Relaxed structures: Fm-3m PtIn2(111) on I4/mmm Bi2O2Se(101)

6 cells of PtIn2(111) on 4 of Bi2O2Se(101), with [10-1] along [13-1]; the film is strained by −1.1% and −5.0% in the plane and +4.2% along its normal. The learned potential PET-MAD placed the film on the substrate, for up to three pairs of terminations. DFT then relaxed up to 6 Å on each side of the interface, with the rest of the substrate held and the rest of the film rigid, and the same atoms of each slab alone.

The interface (48 Bi, 48 In, 48 O, 24 Pt and 24 Se atoms), relaxed in r2SCAN+rVV10:
192
Lattice="-5.8267 6.4131 0 -9.7112 -6.4131 0 0 0 50.4" pbc="T T F"
Bi -9.727 -5.056 7.062
Bi -11.669 1.358 7.062
Bi -7.784 1.358 7.062
Bi -3.9 1.358 7.062
O -11.655 -3.82 7.239
O -7.77 -3.82 7.239
O -9.713 2.593 7.239
O -5.828 2.593 7.239
Se -13.59 -0.577 8.163
Se -9.706 -0.577 8.163
Se -5.821 -0.577 8.163
Se -1.937 -0.577 8.163
O -9.712 -4.182 9.042
O -11.654 2.232 9.042
O -7.77 2.232 9.042
O -3.885 2.232 9.042
Bi -11.656 -2.987 9.251
Bi -7.772 -2.987 9.251
Bi -9.714 3.426 9.251
Bi -5.829 3.426 9.251
Bi -9.712 -5.953 10.637
Bi -11.654 0.46 10.637
Bi -7.77 0.46 10.637
Bi -3.885 0.46 10.637
O -7.769 -4.659 10.922
O -9.711 1.754 10.922
O -5.827 1.754 10.922
O -1.942 1.754 10.922
Se -13.596 -1.707 11.843
Se -9.711 -1.707 11.843
Se -5.827 -1.707 11.843
Se -7.769 4.706 11.843
O -9.711 -5.208 12.768
O -11.653 1.205 12.768
O -7.769 1.205 12.768
O -3.884 1.205 12.768
Bi -11.653 -4.006 13.15
Bi -7.769 -4.006 13.15
Bi -9.711 2.407 13.15
Bi -5.827 2.407 13.15
Bi -11.653 -0.585 14.237
Bi -7.769 -0.585 14.237
Bi -3.884 -0.585 14.237
Bi -5.827 5.828 14.237
O -13.596 0.617 14.619
O -9.711 0.617 14.619
O -5.827 0.617 14.619
O -1.942 0.617 14.619
Se -9.711 -2.884 15.545
Se -5.827 -2.884 15.545
Se -7.769 3.529 15.545
Se -3.884 3.529 15.545
O -9.711 -6.385 16.47
O -11.653 0.029 16.47
O -7.769 0.029 16.47
O -3.884 0.029 16.47
Bi -13.596 1.231 16.852
Bi -9.711 1.231 16.852
Bi -5.827 1.231 16.852
Bi -1.942 1.231 16.852
Bi -11.653 -1.762 17.939
Bi -7.769 -1.762 17.939
Bi -3.884 -1.762 17.939
Bi -5.827 4.652 17.939
O -13.596 -0.56 18.321
O -9.711 -0.56 18.321
O -5.827 -0.56 18.321
O -1.942 -0.56 18.321
Se -9.711 -4.06 19.247
Se -11.653 2.353 19.247
Se -7.769 2.353 19.247
Se -3.884 2.353 19.247
O -11.653 -1.148 20.172
O -7.769 -1.148 20.172
O -3.884 -1.148 20.172
O -5.827 5.265 20.172
Bi -13.596 0.054 20.554
Bi -9.711 0.054 20.554
Bi -5.827 0.054 20.554
Bi -1.942 0.054 20.554
Bi -11.653 -2.938 21.641
Bi -7.769 -2.938 21.641
Bi -9.711 3.475 21.641
Bi -5.827 3.475 21.641
O -13.596 -1.736 22.023
O -9.711 -1.736 22.023
O -5.827 -1.736 22.023
O -7.769 4.677 22.023
Se -9.667 -5.236 22.903
Se -7.785 1.147 22.948
Se -3.87 1.193 22.905
Se -11.638 1.137 22.955
O -11.642 -2.263 23.837
O -3.893 -2.234 23.832
O -7.76 -2.269 23.872
O -5.828 4.159 23.863
Bi -9.73 -1.06 24.142
Bi -5.77 -1.054 24.139
Bi -13.645 -1.043 24.134
Bi -1.983 -1.077 24.152
Bi -11.674 -4.056 25.386
Bi -7.728 -3.967 25.449
O -9.702 -2.905 25.628
O -5.835 -2.802 25.644
Bi -5.934 2.441 25.587
O -7.826 3.644 25.665
O -3.823 3.618 25.673
Bi -9.718 2.469 25.793
Se -9.534 -6.237 26.754
Se -3.829 0.272 26.754
Se -11.563 0.171 27.072
Se -7.766 0.526 27.187
O -5.821 3.361 27.529
O -11.636 -3.433 27.588
O -7.698 -3.224 27.642
Bi -13.614 -1.972 27.715
Bi -9.828 -2.091 27.817
Bi -5.927 -1.683 27.787
O -9.824 3.419 27.772
Bi -7.63 4.945 27.78
In -2.411 1.842 29.535
In -6.689 0.987 29.728
In -7.844 -3.684 29.8
In -10.948 0.015 29.893
In -9.587 3.762 29.965
In -5.357 5.148 30.322
Pt -10.282 -2.701 30.663
Pt -6.147 -1.674 30.727
Pt -2.033 -0.636 30.75
Pt -4.74 2.578 30.875
Pt -13.266 0.468 31.123
Pt -9.008 1.46 31.097
In -4.385 0.09 31.838
In -9.964 -5.149 31.857
In -12.615 -2.08 31.894
In -8.5 -1.036 31.868
In -7.204 3.28 31.92
In -11.465 2.294 31.975
In -10.28 -2.742 33.624
In -6.094 -1.659 33.623
In -1.915 -0.616 33.595
In -4.773 2.586 33.654
In -13.244 0.444 33.785
In -8.998 1.508 33.781
Pt -9.845 -5.231 34.692
Pt -12.697 -2.049 34.715
Pt -8.503 -0.988 34.707
Pt -4.307 0.105 34.695
Pt -11.427 2.267 34.727
Pt -7.195 3.337 34.705
In -8.013 -3.44 35.719
In -3.805 -2.371 35.719
In -10.927 -0.234 35.719
In -6.719 0.835 35.719
In -2.51 1.904 35.719
In -5.424 5.111 35.719
In -9.786 -5.236 37.51
In -12.699 -2.03 37.51
In -8.491 -0.961 37.51
In -4.283 0.108 37.51
In -11.405 2.246 37.51
In -7.196 3.315 37.51
Pt -7.983 -3.448 38.536
Pt -3.775 -2.379 38.536
Pt -10.896 -0.241 38.536
Pt -6.688 0.828 38.536
Pt -2.48 1.897 38.536
Pt -5.393 5.103 38.536
In -10.394 -2.728 39.553
In -6.186 -1.659 39.553
In -1.978 -0.59 39.553
In -13.307 0.479 39.553
In -9.099 1.548 39.553
In -4.891 2.616 39.553
In -7.968 -3.452 41.326
In -3.759 -2.383 41.326
In -10.881 -0.245 41.326
In -6.673 0.824 41.326
In -2.465 1.893 41.326
In -5.378 5.099 41.326
Pt -10.368 -2.731 42.377
Pt -6.16 -1.662 42.377
Pt -1.952 -0.593 42.377
Pt -13.281 0.476 42.377
Pt -9.073 1.545 42.377
Pt -4.865 2.613 42.377
In -9.859 -5.219 43.33
In -12.772 -2.012 43.33
In -8.564 -0.943 43.33
In -4.356 0.126 43.33
In -11.477 2.263 43.33
In -7.269 3.332 43.33

The strained slab of Fm-3m PtIn2(111) alone (48 In and 24 Pt atoms), relaxed in r2SCAN+rVV10:
72
Lattice="-5.8267 6.4131 0 -9.7112 -6.4131 0 0 0 26.88" pbc="T T F"
In -7.899 -3.494 6.703
In -3.691 -2.425 6.703
In -10.812 -0.288 6.703
In -6.604 0.781 6.703
In -2.396 1.85 6.703
In -5.309 5.057 6.703
Pt -10.302 -2.773 7.741
Pt -6.094 -1.705 7.741
Pt -1.885 -0.636 7.741
Pt -13.215 0.433 7.741
Pt -9.007 1.502 7.741
Pt -4.799 2.571 7.741
In -9.798 -5.26 8.75
In -12.711 -2.053 8.75
In -8.503 -0.985 8.75
In -4.295 0.084 8.75
In -11.416 2.222 8.75
In -7.208 3.291 8.75
In -10.275 -2.769 10.509
In -6.067 -1.701 10.509
In -1.859 -0.632 10.509
In -13.189 0.437 10.509
In -8.98 1.506 10.509
In -4.772 2.575 10.509
Pt -9.777 -5.256 11.545
Pt -12.69 -2.05 11.545
Pt -8.482 -0.981 11.545
Pt -4.274 0.088 11.545
Pt -11.395 2.225 11.545
Pt -7.187 3.294 11.545
In -7.988 -3.46 12.54
In -3.78 -2.391 12.54
In -10.902 -0.254 12.54
In -6.693 0.815 12.54
In -2.485 1.884 12.54
In -5.399 5.091 12.54
In -9.761 -5.256 14.331
In -12.674 -2.05 14.331
In -8.466 -0.981 14.331
In -4.258 0.088 14.331
In -11.379 2.226 14.331
In -7.171 3.295 14.331
Pt -7.958 -3.468 15.357
Pt -3.75 -2.399 15.357
Pt -10.871 -0.261 15.357
Pt -6.663 0.808 15.357
Pt -2.455 1.877 15.357
Pt -5.368 5.083 15.357
In -10.369 -2.748 16.374
In -6.161 -1.679 16.374
In -1.952 -0.61 16.374
In -13.282 0.459 16.374
In -9.074 1.527 16.374
In -4.866 2.596 16.374
In -7.942 -3.472 18.146
In -3.734 -2.403 18.146
In -10.856 -0.265 18.146
In -6.648 0.804 18.146
In -2.439 1.872 18.146
In -5.353 5.079 18.146
Pt -10.343 -2.751 19.197
Pt -6.134 -1.682 19.197
Pt -1.926 -0.613 19.197
Pt -13.256 0.456 19.197
Pt -9.048 1.524 19.197
Pt -4.84 2.593 19.197
In -9.833 -5.239 20.151
In -12.747 -2.032 20.151
In -8.539 -0.963 20.151
In -4.33 0.105 20.151
In -11.452 2.243 20.151
In -7.244 3.312 20.151
